Relaxed structures from a DFT study of interstitial H near the interface of orthorhombic Hf0.5Zr0.5O2(100) on amorphous SiO2

They can include metastable forms and reference structures, such as a clean host or a free molecule. Learned potentials proposed many of the starting structures, and made any amorphous part.

A periodic cell (HHf25O174Si37Zr25, charge -1), relaxed in r2SCAN:
262
Lattice="11.3069 0 0 0.0483 11.343 0 0 0 25.8547" pbc="T T T"
O 9.719 7.967 0.026
O 11.219 10.226 0.035
O 2.898 6 0.141
O 7.101 0.869 0.241
O 9.472 1.9 0.234
O 4.952 7.658 0.227
O 7.298 8.79 0.221
O 0.388 6.781 0.323
O 4.992 4.258 0.392
O 2.459 10.874 0.398
Zr 2.394 1.809 0.955
Zr 9.139 4.09 0.952
Hf 1.158 4.998 1.004
Hf 5.885 2.664 1.062
Hf 3.586 9.28 1.059
Zr 11.308 8.586 1.221
Zr 6.903 10.581 1.346
Hf 10.491 0.581 1.438
Zr 4.646 5.869 1.35
Hf 8.251 7.38 1.408
O 4.236 1.591 1.742
O 8.892 10.665 1.779
O 10.951 3.71 1.857
O 6.596 6.282 1.907
O 1.891 8.432 1.882
O 7.678 3.315 2.396
O 5.276 10.062 2.411
O 0.936 1.08 2.468
O 2.033 3.37 2.471
O 3.061 5.572 2.594
O 8.895 5.606 2.593
O 9.896 7.931 2.587
O 6.486 0.979 2.724
O 4.17 7.868 2.682
O 11.095 10.209 2.715
O 7.47 8.764 2.93
O 5.23 4.177 3.021
O 0.661 6.171 2.952
O 9.784 1.616 3.093
O 3.01 10.739 3.052
Zr 4.613 0.526 3.589
Zr 0.255 2.851 3.624
Zr 7.03 5.092 3.612
Zr 2.408 7.33 3.628
Zr 9.297 9.716 3.732
Hf 7.924 1.834 3.969
Hf 3.428 4.085 3.989
Hf 10.277 6.305 4.031
Hf 5.647 8.596 3.968
Hf 1.275 10.889 4.002
O 3.502 1.996 4.46
O 10.333 4.244 4.53
O 5.843 6.556 4.508
O 1.252 8.8 4.521
O 8.102 11.117 4.527
O 0.51 1.283 5.044
O 5.069 10.353 5.035
O 7.287 3.557 5.057
O 2.769 5.816 5.113
O 9.569 8.094 5.074
O 8.463 5.827 5.24
O 6.175 1.31 5.323
O 1.669 3.562 5.251
O 3.941 8.098 5.276
O 10.715 10.388 5.292
O 9.166 2.023 5.748
O 4.674 4.256 5.74
O 0.193 6.529 5.731
O 6.974 8.828 5.676
O 2.475 11.09 5.75
Zr 2.315 1.815 6.288
Zr 9.106 4.082 6.294
Zr 4.586 6.349 6.276
Zr 0.081 8.635 6.283
Zr 6.86 10.909 6.273
Hf 10.363 0.649 6.61
Hf 8.123 7.429 6.591
Hf 3.665 9.691 6.618
Hf 5.86 2.89 6.656
Hf 1.37 5.14 6.658
O 6.431 6.243 7.131
O 1.933 8.57 7.146
O 4.144 1.744 7.196
O 10.952 3.986 7.179
O 8.682 10.845 7.183
O 0.824 1.144 7.611
O 7.622 3.445 7.732
O 3.145 5.669 7.706
O 9.89 7.965 7.656
O 5.415 10.248 7.669
O 11.04 10.227 7.841
O 8.784 5.699 7.86
O 4.286 7.994 7.881
O 6.537 1.171 7.987
O 2 3.402 7.954
O 7.516 8.572 8.342
O 9.764 1.767 8.434
O 5.242 3.963 8.44
O 0.755 6.277 8.357
O 3.072 10.826 8.398
Zr 6.944 5.236 8.922
Zr 2.509 7.448 8.886
Zr 9.219 9.755 8.891
Zr 4.752 0.656 8.969
Zr 0.179 2.901 8.958
Hf 1.22 10.844 9.148
Hf 10.211 6.441 9.187
Hf 5.705 8.724 9.295
Hf 7.931 1.948 9.357
Hf 3.427 4.062 9.353
O 5.696 6.627 9.703
O 1.211 8.786 9.664
O 10.308 4.375 9.835
O 3.532 1.986 10.001
O 8.285 11.296 9.986
O 0.634 1.228 10.125
O 2.731 5.844 10.276
O 9.608 8.176 10.25
O 5.161 10.48 10.272
O 7.302 3.722 10.434
O 8.412 6 10.42
O 10.715 10.402 10.377
O 6.189 1.478 10.648
O 1.6 3.566 10.643
O 3.893 8.227 10.567
O 11.314 6.57 11.033
O 7.024 8.968 10.962
O 4.659 4.315 11.072
O 2.261 10.853 11.141
O 9.167 2.228 11.162
Zr 2.185 1.573 11.524
Zr 9.048 4.303 11.509
Zr 4.462 6.426 11.466
Zr 0.143 8.691 11.459
Hf 10 0.435 11.681
Zr 6.751 10.982 11.695
Hf 8.245 7.582 11.848
Hf 1.238 5.29 11.863
Hf 5.911 3.068 12.123
O 6.396 6.399 12.177
O 1.837 8.251 12.312
Hf 3.364 9.53 12.316
O 10.872 4.016 12.53
O 0.273 1.502 12.63
O 8.476 11.132 12.615
O 3.01 5.832 12.856
O 9.897 8.21 12.9
O 3.479 1.011 12.982
O 8.79 5.834 13.019
O 10.984 10.359 12.968
O 5.176 10.407 13.111
O 6.095 1.29 13.16
O 4.625 7.768 13.207
O 1.904 3.298 13.279
O 7.455 3.832 13.254
Si 0.29 2.895 13.423
O 4.543 3.442 13.603
Si 6.118 7.267 13.589
O 7.301 8.316 13.551
Si 4.8 0.524 13.799
O 0.796 5.875 13.794
Si 10.34 9.306 14.035
Si 7.82 5.177 14.167
O 2.712 9.886 14.188
Si 2.275 6.143 14.342
Si 3.167 3.528 14.4
O 6.499 6.052 14.641
O 0.308 8.741 14.839
O 11.061 2.715 14.887
O 9.204 9.613 15.148
O 2.886 4.903 15.196
O 2.537 7.462 15.214
Si 1.881 8.95 15.19
O 4.76 0.683 15.428
O 2.853 2.362 15.489
O 8.698 4.986 15.509
O 0.356 0.293 15.976
Si 11.067 1.772 16.197
Si 4.093 1.84 16.382
O 9.524 7.353 16.468
O 9.506 1.593 16.574
O 5.044 3.164 16.55
Si 9.215 8.944 16.64
Si 9.411 5.766 16.75
O 1.793 9.564 16.711
O 10.804 5.003 17.079
Si 0.548 10.5 17.152
O 0.545 2.619 17.329
O 7.486 3.071 17.324
O 7.79 9.137 17.441
O 10.453 9.686 17.401
Si 8.689 2.154 17.845
Si 6.03 3.586 17.762
O 3.669 1.401 17.889
Si 11.077 3.791 18.138
O 8.63 5.566 18.136
O 6.09 5.163 18.156
O 0.845 11.341 18.506
O 8.081 0.896 18.638
O 9.723 3.07 18.708
Si 7.069 8.904 18.908
Si 7.329 5.8 19.03
O 5.558 2.752 19.061
O 5.452 9.044 19.178
O 7.314 7.373 19.323
Si 4.252 1.847 19.359
O 0.654 4.292 19.364
O 1.256 6.868 19.682
O 7.767 9.953 19.92
Si 8.43 0.057 19.972
O 0.548 9.348 20.029
Si 0.3 10.928 19.974
O 4.724 0.531 20.14
O 10.051 11.216 20.1
O 3.286 2.655 20.394
O 7.451 5.029 20.435
Si 1.153 5.411 20.388
O 3.07 8.687 20.391
Si 1.53 8.21 20.556
Si 4.674 8.773 20.603
O 2.626 5.086 20.93
O 0.977 0.397 21.143
O 7.956 0.927 21.215
O 5.066 4.343 21.251
O 5.203 7.429 21.338
Si 3.551 3.888 21.456
Si 4.682 0.155 21.724
Si 6.576 4.594 21.727
O 0.173 5.508 21.676
O 5.018 9.919 21.697
O 1.042 7.936 22.08
O 3.251 0.459 22.344
O 7.21 3.239 22.302
Si 7.245 1.64 22.45
Si 1.675 0.651 22.566
O 5.766 1.002 22.561
O 6.521 5.774 22.835
Si 0.452 6.615 22.839
Si 5.477 7.015 22.889
O 3.324 3.638 23.043
O 1.316 2.136 23.115
O 4.099 6.662 23.631
O 8.173 1.34 23.741
O 10.41 6.763 23.702
O 6.168 8.227 23.733
O 1.248 10.898 23.671
O 1.634 6.208 23.839
Si 2.429 2.822 24.132
Si 2.846 6.935 24.655
O 3.133 1.616 24.913
O 2.686 8.47 25.138
H 5.461 2.18 25.224
Si 5.897 8.675 25.248
Si 8.08 1.836 25.257
Si 10.224 6.423 25.297
Si 1.173 11.06 25.264
O 1.885 3.578 25.515
O 10.728 4.798 25.546
O 7.583 3.344 25.573
O 5.248 10.101 25.656
O 0.603 1.175 25.789
O 8.662 5.884 25.836

A periodic cell (HHf25O174Si37Zr25, charge +1), relaxed in HSE06:
262
Lattice="11.3069 0 0 0.0483 11.343 0 0 0 25.8547" pbc="T T T"
O 9.712 7.974 0.028
O 2.898 5.987 0.145
O 11.219 10.252 0.082
O 6.743 1.072 0.175
O 9.329 1.877 0.274
O 0.387 6.795 0.322
O 4.961 7.669 0.251
O 7.277 8.854 0.259
O 2.504 10.955 0.32
O 4.936 4.155 0.394
Zr 9.148 4.12 0.971
Hf 1.136 5.013 1.024
Zr 2.351 1.809 1.097
Hf 3.57 9.281 1.064
Zr 11.296 8.584 1.231
Zr 4.655 5.841 1.311
Zr 6.835 10.692 1.29
Hf 5.928 2.8 1.369
Hf 8.234 7.392 1.401
Hf 10.442 0.599 1.452
O 4.233 1.624 1.745
O 8.788 10.76 1.752
O 10.946 3.695 1.856
O 6.599 6.209 1.872
O 1.871 8.478 1.894
O 7.693 3.328 2.441
O 5.308 10.082 2.394
O 0.922 1.085 2.466
O 2.023 3.366 2.487
O 3.151 5.562 2.62
O 8.896 5.607 2.592
O 9.9 7.929 2.576
O 6.459 1.03 2.748
O 4.154 7.898 2.667
O 11.019 10.234 2.708
O 0.693 6.15 2.914
O 5.286 4.074 2.988
O 7.488 8.704 2.951
O 3.002 10.784 3
O 9.789 1.634 3.107
Zr 4.594 0.507 3.625
Zr 2.43 7.326 3.635
Zr 0.229 2.854 3.664
Zr 7.067 5.123 3.662
Zr 9.263 9.693 3.746
Hf 7.942 1.818 4.038
Hf 3.438 4.082 4.033
Hf 10.297 6.311 4.035
Hf 5.659 8.59 3.968
Hf 1.258 10.866 4.006
O 3.531 2.001 4.461
O 10.349 4.257 4.53
O 5.84 6.54 4.472
O 1.267 8.796 4.503
O 8.11 11.113 4.531
O 0.518 1.275 5.027
O 5.072 10.349 5.017
O 7.301 3.568 5.062
O 2.767 5.818 5.106
O 9.576 8.097 5.064
O 1.689 3.549 5.241
O 8.483 5.83 5.223
O 6.208 1.298 5.348
O 3.956 8.082 5.264
O 10.729 10.373 5.286
O 9.19 2.039 5.746
O 4.697 4.272 5.71
O 0.208 6.542 5.702
O 6.978 8.831 5.657
O 2.498 11.098 5.701
Zr 2.314 1.801 6.297
Zr 9.104 4.089 6.32
Zr 4.58 6.35 6.295
Zr 0.079 8.631 6.292
Zr 6.859 10.892 6.299
Hf 10.364 0.637 6.626
Hf 8.12 7.435 6.605
Hf 3.655 9.684 6.622
Hf 5.858 2.885 6.676
Hf 1.366 5.14 6.668
O 6.428 6.252 7.111
O 1.926 8.585 7.135
O 4.135 1.761 7.19
O 10.945 4.003 7.172
O 8.678 10.853 7.18
O 0.83 1.142 7.589
O 9.896 7.963 7.642
O 5.408 10.247 7.649
O 7.627 3.445 7.72
O 3.145 5.676 7.683
O 8.771 5.702 7.845
O 11.032 10.228 7.836
O 1.987 3.407 7.941
O 4.273 7.993 7.867
O 6.519 1.174 7.987
O 0.76 6.291 8.331
O 7.522 8.589 8.314
O 9.776 1.775 8.414
O 5.245 3.978 8.416
O 3.072 10.84 8.364
Zr 6.941 5.23 8.924
Zr 2.506 7.444 8.888
Zr 9.225 9.749 8.897
Zr 4.747 0.65 8.971
Zr 0.181 2.894 8.958
Hf 10.214 6.428 9.188
Hf 1.227 10.83 9.155
Hf 5.708 8.717 9.295
Hf 7.936 1.937 9.362
Hf 3.427 4.044 9.361
O 5.71 6.626 9.682
O 1.219 8.78 9.655
O 10.321 4.369 9.825
O 3.544 1.981 9.997
O 8.312 11.293 9.973
O 0.647 1.229 10.098
O 9.607 8.17 10.229
O 5.175 10.482 10.242
O 2.737 5.84 10.252
O 7.309 3.72 10.409
O 8.42 5.986 10.402
O 10.722 10.391 10.368
O 3.899 8.214 10.543
O 6.203 1.467 10.638
O 1.613 3.555 10.627
O 7.034 8.978 10.932
O 4.67 4.324 11.047
O 11.322 6.57 11.008
O 9.169 2.229 11.138
O 2.274 10.86 11.118
Zr 4.457 6.421 11.449
Zr 2.178 1.561 11.519
Zr 9.044 4.294 11.499
Zr 0.13 8.68 11.45
Hf 9.986 0.425 11.671
Zr 6.738 10.979 11.692
Hf 8.236 7.577 11.836
Hf 1.233 5.281 11.857
Hf 5.905 3.062 12.119
O 6.385 6.409 12.15
O 1.819 8.257 12.287
Hf 3.349 9.517 12.327
O 10.866 4.008 12.513
O 0.274 1.501 12.597
O 8.453 11.146 12.594
O 3.006 5.837 12.831
O 9.893 8.204 12.881
O 10.962 10.348 12.945
O 3.461 1.005 12.972
O 8.779 5.826 12.989
O 6.074 1.286 13.142
O 5.164 10.413 13.085
O 7.451 3.837 13.224
O 4.617 7.768 13.175
O 1.892 3.292 13.271
Si 0.28 2.885 13.409
O 7.289 8.319 13.519
O 4.527 3.435 13.572
Si 6.108 7.271 13.565
Si 4.783 0.523 13.788
O 0.802 5.866 13.772
Si 10.332 9.297 14.023
Si 7.809 5.181 14.143
O 2.704 9.874 14.186
Si 2.276 6.142 14.324
Si 3.161 3.525 14.385
O 6.488 6.054 14.607
O 0.302 8.743 14.822
O 11.033 2.682 14.86
O 9.2 9.61 15.133
O 2.894 4.905 15.171
O 2.526 7.458 15.2
Si 1.87 8.944 15.191
O 4.745 0.674 15.414
O 2.86 2.369 15.48
O 8.682 4.999 15.485
O 0.35 0.298 15.986
Si 11.057 1.775 16.193
Si 4.089 1.831 16.373
O 9.511 7.362 16.454
O 9.506 1.593 16.597
O 5.057 3.135 16.555
Si 9.209 8.95 16.627
Si 9.397 5.777 16.724
O 1.775 9.562 16.707
O 10.792 5.021 17.051
Si 0.534 10.5 17.151
O 0.541 2.645 17.302
O 7.486 3.044 17.366
O 7.786 9.149 17.428
O 10.442 9.689 17.399
Si 6.027 3.557 17.774
O 3.646 1.398 17.881
Si 8.712 2.158 17.876
Si 11.081 3.819 18.11
O 8.614 5.569 18.105
O 6.078 5.131 18.169
O 0.824 11.341 18.511
O 8.144 0.909 18.709
O 9.744 3.097 18.708
Si 7.093 8.911 18.9
Si 7.322 5.799 19.004
O 5.535 2.723 19.07
O 5.486 9.092 19.209
Si 4.209 1.851 19.347
O 0.666 4.337 19.326
O 7.285 7.369 19.29
O 1.259 6.914 19.677
O 7.85 9.922 19.911
Si 8.477 0.036 20.017
Si 0.329 10.952 19.994
O 0.575 9.382 20.084
O 4.618 0.536 20.171
O 10.097 11.263 20.224
O 3.265 2.68 20.393
O 7.466 5.056 20.426
Si 1.157 5.449 20.352
O 3.097 8.709 20.415
Si 1.558 8.232 20.57
Si 4.7 8.795 20.615
O 2.639 5.133 20.885
O 1.078 0.426 21.133
O 5.077 4.359 21.232
O 7.927 0.841 21.281
Si 3.555 3.938 21.4
O 5.216 7.455 21.365
Si 4.674 0.162 21.738
Si 6.588 4.613 21.699
O 0.202 5.517 21.664
O 5.044 9.941 21.719
O 1.081 7.936 22.096
O 7.212 3.244 22.262
Si 7.228 1.653 22.443
O 3.29 0.43 22.512
Si 1.691 0.625 22.586
O 5.724 1.059 22.583
O 6.516 5.765 22.838
Si 0.472 6.616 22.829
Si 5.491 7.02 22.901
O 3.313 3.708 23.003
O 1.396 2.093 23.217
O 4.119 6.678 23.666
O 10.432 6.753 23.703
O 1.209 10.903 23.69
O 8.08 1.4 23.798
O 1.644 6.205 23.849
O 6.195 8.213 23.762
Si 2.483 2.904 24.118
H 3.896 1.079 24.457
Si 2.848 6.939 24.662
O 3.455 1.804 24.913
O 2.688 8.465 25.168
Si 7.941 1.907 25.299
Si 10.235 6.436 25.293
Si 5.898 8.683 25.259
Si 1.142 11.081 25.282
O 1.959 3.498 25.556
O 10.744 4.801 25.574
O 5.227 10.116 25.621
O 7.468 3.407 25.67
O 0.625 1.214 25.8
O 8.689 5.882 25.839

A periodic cell (HHf25O174Si37Zr25, charge -1), relaxed in HSE06:
262
Lattice="11.3069 0 0 0.0483 11.343 0 0 0 25.8547" pbc="T T T"
O 8.655 5.978 0.011
O 9.725 8.037 0.017
O 2.946 5.955 0.131
O 11.22 10.286 0.081
O 6.698 1.302 0.153
O 9.296 1.76 0.287
O 5.547 4.442 0.293
O 0.374 6.797 0.324
O 4.978 7.704 0.259
O 7.285 8.92 0.312
O 2.481 10.92 0.372
Zr 9.08 4.131 0.881
Zr 2.474 1.879 0.992
Hf 1.073 4.961 0.954
H 3.765 3.361 1.124
Hf 3.584 9.317 1.087
Zr 11.317 8.605 1.211
Zr 6.792 10.854 1.228
Zr 4.699 5.865 1.28
Hf 10.471 0.596 1.444
Hf 5.646 2.808 1.361
Hf 8.241 7.452 1.434
O 4.259 1.28 1.75
O 10.881 3.697 1.815
O 8.737 10.761 1.776
O 1.881 8.457 1.886
O 6.563 6.383 2.001
O 7.612 3.353 2.335
O 5.39 10.056 2.392
O 0.946 1.079 2.488
O 1.919 3.431 2.524
O 3.194 5.598 2.638
O 8.869 5.632 2.597
O 9.934 7.943 2.569
O 4.161 7.92 2.679
O 11.015 10.236 2.7
O 6.457 1.042 2.756
O 0.694 6.163 2.945
O 5.243 4.073 2.991
O 9.774 1.639 3.106
O 7.551 8.645 3.076
O 3.02 10.641 3.066
Zr 4.579 0.453 3.64
Zr 0.21 2.846 3.613
Zr 7.068 5.124 3.613
Zr 2.426 7.327 3.606
Zr 9.249 9.709 3.73
Hf 7.926 1.832 3.981
Hf 3.376 4.097 3.998
Hf 10.295 6.313 4.012
Hf 5.683 8.546 3.951
Hf 1.253 10.876 3.983
O 3.501 1.987 4.424
O 10.332 4.259 4.527
O 5.827 6.509 4.527
O 1.243 8.785 4.512
O 8.109 11.132 4.548
O 0.508 1.28 5.039
O 7.292 3.561 5.031
O 5.091 10.302 5.027
O 2.737 5.818 5.12
O 9.58 8.099 5.071
O 8.462 5.828 5.227
O 6.179 1.291 5.344
O 1.672 3.547 5.256
O 3.952 8.065 5.277
O 10.724 10.381 5.281
O 9.172 2.041 5.747
O 4.664 4.253 5.712
O 0.172 6.53 5.731
O 6.978 8.826 5.701
O 2.505 11.099 5.705
Zr 2.305 1.801 6.266
Zr 9.102 4.084 6.285
Zr 4.577 6.33 6.274
Zr 0.074 8.628 6.263
Zr 6.859 10.889 6.28
Hf 10.361 0.643 6.597
Hf 5.846 2.884 6.645
Hf 8.125 7.426 6.59
Hf 3.658 9.667 6.602
Hf 1.355 5.137 6.654
O 6.421 6.253 7.134
O 1.921 8.576 7.14
O 4.127 1.76 7.187
O 10.934 3.993 7.177
O 8.675 10.856 7.189
O 0.823 1.143 7.588
O 5.401 10.247 7.65
O 7.614 3.447 7.709
O 3.135 5.668 7.696
O 9.889 7.968 7.652
O 8.771 5.696 7.849
O 11.032 10.227 7.827
O 1.98 3.403 7.946
O 4.267 7.992 7.882
O 6.515 1.171 7.986
O 0.754 6.285 8.347
O 7.524 8.587 8.34
O 9.769 1.774 8.422
O 5.24 3.978 8.417
O 3.068 10.835 8.367
Zr 4.735 0.647 8.946
Zr 0.174 2.894 8.941
Zr 6.936 5.231 8.904
Zr 2.496 7.442 8.874
Zr 9.226 9.75 8.878
Hf 1.22 10.834 9.134
Hf 10.206 6.434 9.177
Hf 7.927 1.94 9.341
Hf 3.42 4.055 9.338
Hf 5.706 8.719 9.283
O 5.707 6.628 9.696
O 1.217 8.784 9.66
O 10.32 4.372 9.831
O 3.542 1.983 9.993
O 8.308 11.296 9.985
O 0.65 1.228 10.094
O 9.603 8.174 10.238
O 5.176 10.486 10.237
O 2.735 5.843 10.257
O 7.307 3.72 10.408
O 8.415 5.988 10.403
O 10.719 10.396 10.363
O 6.2 1.472 10.635
O 1.608 3.558 10.627
O 3.894 8.219 10.562
O 4.664 4.323 11.047
O 11.319 6.575 11.01
O 7.018 8.976 10.956
O 9.163 2.231 11.141
O 2.276 10.861 11.119
Zr 4.463 6.421 11.444
Zr 0.124 8.684 11.439
Zr 2.179 1.566 11.499
Zr 9.046 4.294 11.487
Hf 9.97 0.427 11.66
Zr 6.736 10.985 11.676
Hf 1.233 5.283 11.842
Hf 8.232 7.575 11.83
Hf 5.908 3.064 12.098
O 6.388 6.393 12.159
O 1.807 8.266 12.3
Hf 3.345 9.516 12.306
O 10.866 4.009 12.513
O 0.268 1.5 12.592
O 8.446 11.148 12.601
O 3 5.841 12.826
O 9.89 8.199 12.881
O 10.95 10.351 12.944
O 3.455 1.019 12.97
O 8.783 5.821 12.992
O 6.071 1.289 13.135
O 5.154 10.417 13.076
O 7.453 3.828 13.226
O 4.622 7.754 13.187
O 1.896 3.295 13.261
Si 0.286 2.885 13.397
O 7.294 8.3 13.534
O 4.536 3.442 13.572
Si 6.112 7.254 13.57
Si 4.777 0.528 13.775
O 0.798 5.865 13.768
Si 10.327 9.294 14.016
Si 7.815 5.17 14.14
O 2.71 9.875 14.184
Si 2.271 6.144 14.314
Si 3.165 3.53 14.372
O 6.494 6.039 14.616
O 0.299 8.75 14.823
O 11.064 2.691 14.86
O 9.194 9.586 15.134
O 2.893 4.908 15.162
O 2.518 7.457 15.198
Si 1.87 8.948 15.182
O 4.744 0.678 15.404
O 2.863 2.379 15.474
O 8.688 4.985 15.486
O 0.354 0.294 15.978
Si 11.074 1.775 16.185
Si 4.09 1.834 16.365
O 9.52 7.337 16.471
O 9.516 1.6 16.567
O 5.063 3.134 16.555
Si 9.212 8.926 16.627
Si 9.399 5.75 16.735
O 1.776 9.562 16.703
O 10.794 4.996 17.067
Si 0.533 10.498 17.149
O 0.55 2.633 17.308
O 7.492 3.019 17.361
O 7.787 9.114 17.427
O 10.443 9.678 17.387
Si 6.034 3.532 17.782
O 3.642 1.397 17.866
Si 8.718 2.128 17.86
Si 11.083 3.794 18.13
O 8.616 5.529 18.113
O 6.088 5.103 18.19
O 0.757 0.01 18.501
O 8.165 0.853 18.659
O 9.745 3.058 18.71
Si 7.086 8.868 18.897
Si 7.335 5.761 19.032
O 5.551 2.679 19.062
O 5.478 9.015 19.193
Si 4.218 1.814 19.344
O 7.32 7.336 19.296
O 0.649 4.308 19.358
O 1.278 6.867 19.683
O 7.805 9.902 19.905
O 0.645 9.355 19.998
Si 0.33 10.918 19.985
Si 8.518 11.342 19.99
O 4.621 0.474 20.119
O 10.079 11.144 20.183
O 3.291 2.645 20.394
Si 1.175 5.411 20.383
O 3.128 8.633 20.433
O 7.476 5.021 20.45
Si 1.576 8.197 20.559
Si 4.726 8.748 20.631
O 2.662 5.082 20.879
O 1.007 0.394 21.15
O 7.954 0.852 21.226
O 5.099 4.311 21.254
Si 3.573 3.889 21.434
O 5.279 7.431 21.389
Si 4.659 0.132 21.708
Si 6.606 4.569 21.738
O 0.224 5.509 21.691
O 5.072 9.915 21.7
O 1.044 7.951 22.069
O 7.249 3.199 22.275
O 3.252 0.373 22.4
Si 7.234 1.6 22.427
O 5.72 1.05 22.494
Si 1.684 0.621 22.587
Si 0.472 6.635 22.844
O 6.541 5.736 22.858
Si 5.534 7.005 22.938
O 3.314 3.675 23.017
O 1.379 2.103 23.149
O 4.141 6.69 23.666
O 10.426 6.796 23.699
O 1.217 10.913 23.71
O 8.051 1.226 23.771
O 1.659 6.255 23.845
O 6.244 8.198 23.799
Si 2.459 2.86 24.138
Si 2.876 6.942 24.68
O 3.316 1.792 24.973
Si 7.99 1.942 25.208
O 7.855 3.518 25.244
O 2.707 8.46 25.189
Si 10.204 6.487 25.297
Si 5.93 8.715 25.286
Si 1.165 11.121 25.301
O 1.793 3.613 25.445
O 10.679 4.845 25.532
O 5.253 10.153 25.609
O 0.629 1.243 25.821
